Relaxed structures: Ti2AlC on InAs(110)

The contact is strained to fit the semiconductor's face, in one or more orientations, and the learned potential PET-MAD chose the terminations. DFT then relaxed each cell, with the semiconductor's middle held.

A periodic cell with two interfaces (Al20As39C30In36Ti61), relaxed in r2SCAN:
186
Lattice="0 6.1079 0 -12.9569 0 0 -1.8185 1.1447 44.8569" pbc="T T T"
As -10.797 1.527 1.08
As -6.478 1.527 1.08
As -2.159 1.527 1.08
In -12.957 6.108 1.08
In -8.638 6.108 1.08
In -4.319 6.108 1.08
In -10.797 3.054 3.239
In -6.478 3.054 3.239
In -2.16 3.054 3.239
As -12.957 4.581 3.239
As -8.638 4.581 3.239
As -4.319 4.581 3.239
As -10.797 1.527 5.399
As -6.478 1.527 5.399
As -2.159 1.527 5.399
In -12.957 6.108 5.399
In -8.638 6.108 5.399
In -4.319 6.108 5.399
In -10.841 3.074 7.48
In -2.121 3.096 7.517
As -12.94 4.6 7.539
In -6.48 3.093 7.57
As -8.68 4.556 7.577
As -4.297 4.596 7.645
As -6.545 1.39 9.581
As -1.993 1.483 9.574
As -10.887 1.622 9.633
In -8.801 6.139 9.689
In -12.881 5.962 9.801
In -4.238 6.222 9.782
In -1.56 2.235 12.024
In -10.752 2.73 12.012
In -6.876 2.019 12.058
As -12.98 4.567 12.183
As -4.208 3.453 12.323
As -6.947 4.848 12.32
As -9.438 5.894 12.359
As -3.689 6.055 12.419
Ti -2.494 3.999 14.316
Ti -2.441 0.888 14.408
Ti -10.218 1.464 14.404
Ti -5.055 2.093 14.392
Ti -12.838 2.734 14.362
Ti -7.646 3.339 14.416
Ti -10.261 4.532 14.363
Ti -5.09 5.132 14.39
Ti -12.84 5.823 14.392
Ti -7.658 6.356 14.381
C -5.945 0.471 15.533
C -0.735 1.144 15.547
C -8.527 1.7 15.53
C -3.332 2.34 15.518
C -11.123 2.926 15.524
C -0.744 4.182 15.497
C -8.539 4.757 15.544
C -11.117 5.979 15.513
C -5.937 3.516 15.55
C -3.349 5.37 15.553
Ti -4.212 0.702 16.697
Ti -11.98 1.324 16.689
Ti -6.811 1.905 16.702
Ti -1.613 2.583 16.678
Ti -9.404 3.141 16.691
Ti -4.204 3.757 16.698
Ti -11.99 4.374 16.68
Ti -6.806 4.971 16.707
Ti -1.611 5.61 16.691
Ti -9.397 6.197 16.704
Al -2.492 1.04 18.97
Al -10.27 1.627 18.979
Al -5.097 2.23 18.978
Al -12.856 2.859 18.972
Al -7.69 3.451 18.979
Al -2.488 4.087 18.971
Al -10.282 4.673 18.975
Al -5.09 5.295 18.979
Al -12.863 5.901 18.974
Al -7.682 6.507 18.98
Ti -4.214 0.712 21.26
Ti -11.989 1.324 21.265
Ti -6.808 1.932 21.264
Ti -1.62 2.548 21.261
Ti -9.398 3.155 21.265
Ti -4.214 3.764 21.262
Ti -11.99 4.378 21.266
Ti -6.807 4.986 21.265
Ti -1.623 5.602 21.262
Ti -9.398 6.207 21.263
C -13.712 1.108 22.42
C -8.53 1.716 22.421
C -3.345 2.327 22.418
C -11.121 2.939 22.423
C -5.937 3.548 22.42
C -13.712 4.163 22.421
C -8.53 4.769 22.422
C -3.346 5.38 22.418
C -11.121 5.993 22.422
C -5.937 6.602 22.419
Ti -2.478 0.887 23.575
Ti -10.252 1.499 23.576
Ti -5.067 2.109 23.576
Ti -12.845 2.723 23.579
Ti -7.66 3.331 23.579
Ti -2.478 3.941 23.575
Ti -10.252 4.554 23.579
Ti -5.068 5.165 23.577
Ti -12.845 5.778 23.58
Ti -7.661 6.385 23.578
Al -11.964 1.206 25.872
Al -6.781 1.798 25.865
Al -1.602 2.399 25.864
Al -9.388 3.025 25.863
Al -4.187 3.634 25.861
Al -11.974 4.257 25.869
Al -6.79 4.863 25.86
Al -1.608 5.456 25.871
Al -9.378 6.09 25.867
Al -4.18 6.702 25.857
Ti -5.059 2.09 28.139
Ti -7.68 3.326 28.13
Ti -10.262 4.569 28.147
Ti -5.063 5.177 28.122
Ti -7.658 6.403 28.15
Ti -2.47 0.886 28.16
Ti -10.25 1.514 28.161
Ti -12.86 2.727 28.156
Ti -2.475 3.906 28.153
Ti -12.842 5.801 28.161
C -5.948 3.55 29.242
C -13.715 1.128 29.342
C -8.531 1.728 29.342
C -3.342 2.292 29.341
C -11.143 2.956 29.315
C -13.708 4.167 29.333
C -8.538 4.763 29.287
C -3.331 5.361 29.268
C -11.108 6.018 29.3
C -5.926 6.618 29.314
Ti -4.256 3.734 30.422
Ti -6.777 4.993 30.416
Ti -1.635 5.592 30.448
Ti -11.999 1.34 30.46
Ti -6.76 2.003 30.472
Ti -1.613 2.586 30.545
Ti -9.42 3.156 30.464
Ti -11.997 4.415 30.462
Ti -9.377 6.196 30.451
Ti -4.233 6.737 30.509
As -2.802 4.345 32.401
As -5.024 2.004 32.495
As -12.342 2.943 32.534
As -8.008 3.857 32.457
In -10.955 6.473 32.833
In -2.113 1.095 32.918
Ti -5.444 4.464 32.932
In -7.808 6.914 32.856
In -12.753 4.088 34.98
As -6.354 5.937 34.952
In -8.355 4.246 35.2
In -3.852 4.263 35.181
As -1.756 5.899 35.218
As -10.614 5.602 35.252
In -10.514 1.149 37.306
In -6.109 1.147 37.266
As -8.307 2.625 37.279
As -12.62 2.721 37.273
As -3.947 2.675 37.305
In -1.762 1.196 37.394
In -12.616 4.199 39.458
In -8.297 4.199 39.458
In -3.978 4.199 39.458
As -10.456 5.726 39.458
As -6.137 5.726 39.458
As -1.818 5.726 39.458
In -10.456 1.145 41.618
In -6.137 1.145 41.618
In -1.818 1.145 41.618
As -12.616 2.672 41.618
As -8.297 2.672 41.618
As -3.978 2.672 41.618
In -12.616 4.199 43.777
In -8.297 4.199 43.777
In -3.978 4.199 43.777
As -10.456 5.726 43.777
As -6.137 5.726 43.777
As -1.818 5.726 43.777
